Relaxed point defects in Y2MnOs3 (P63/mmc)

Each is one defect in a periodic cell, named by the atoms that it adds and removes. Nearby atoms may have rearranged, and its site needn't be the most stable one. Unless it was free, the lattice is the bulk crystal's, which may come from another functional.

One Y vacancy (Mn8Os24Y15), relaxed in r2SCAN:
47
Lattice="5.3304 0 8.68 5.3304 0 -8.68 -5.3304 9.2734 0" pbc="T T T"
Mn 5.33 0.002 -8.658
Os 3.913 0.763 -6.507
Os 2.659 3.106 -6.529
Os 1.264 5.431 -6.533
Os 0 7.735 -6.513
Y 5.33 3.053 -5.251
Y 2.667 7.715 -4.94
Mn 2.678 4.637 -4.369
Mn 5.33 0.006 -4.324
Y 2.684 1.57 -3.737
Y 0 6.188 -3.733
Os 5.33 1.555 -2.17
Os 4.052 3.831 -2.197
Os 6.609 3.831 -2.197
Os 1.271 3.852 -2.236
Os 2.648 6.167 -2.18
Os -1.403 8.482 -2.153
Os 1.403 8.482 -2.153
Os 3.935 8.508 -2.168
Y 5.33 6.185 -0.628
Y 2.476 1.667 -0.544
Y 8.185 1.667 -0.544
Y 0 6.002 -0.549
Mn 5.33 0.004 -0.036
Mn 2.671 4.637 -0.002
Mn 7.99 4.637 -0.002
Y 5.33 3.041 0.572
Y -2.638 7.73 0.589
Y 2.638 7.73 0.589
Os 4.067 5.431 2.147
Os 1.418 0.763 2.173
Os 3.948 0.772 2.168
Os 6.713 0.772 2.168
Os 2.671 3.106 2.151
Os -1.267 5.416 2.159
Os 1.267 5.416 2.159
Os 0 7.75 2.169
Y 5.33 3.071 3.701
Y 2.664 7.715 3.74
Mn 2.652 4.637 4.311
Mn 0 9.265 4.35
Y 2.647 1.57 4.943
Y 0 6.162 4.922
Os 4.06 3.852 6.444
Os 5.33 1.56 6.456
Os 2.683 6.167 6.5
Os 1.395 8.508 6.512
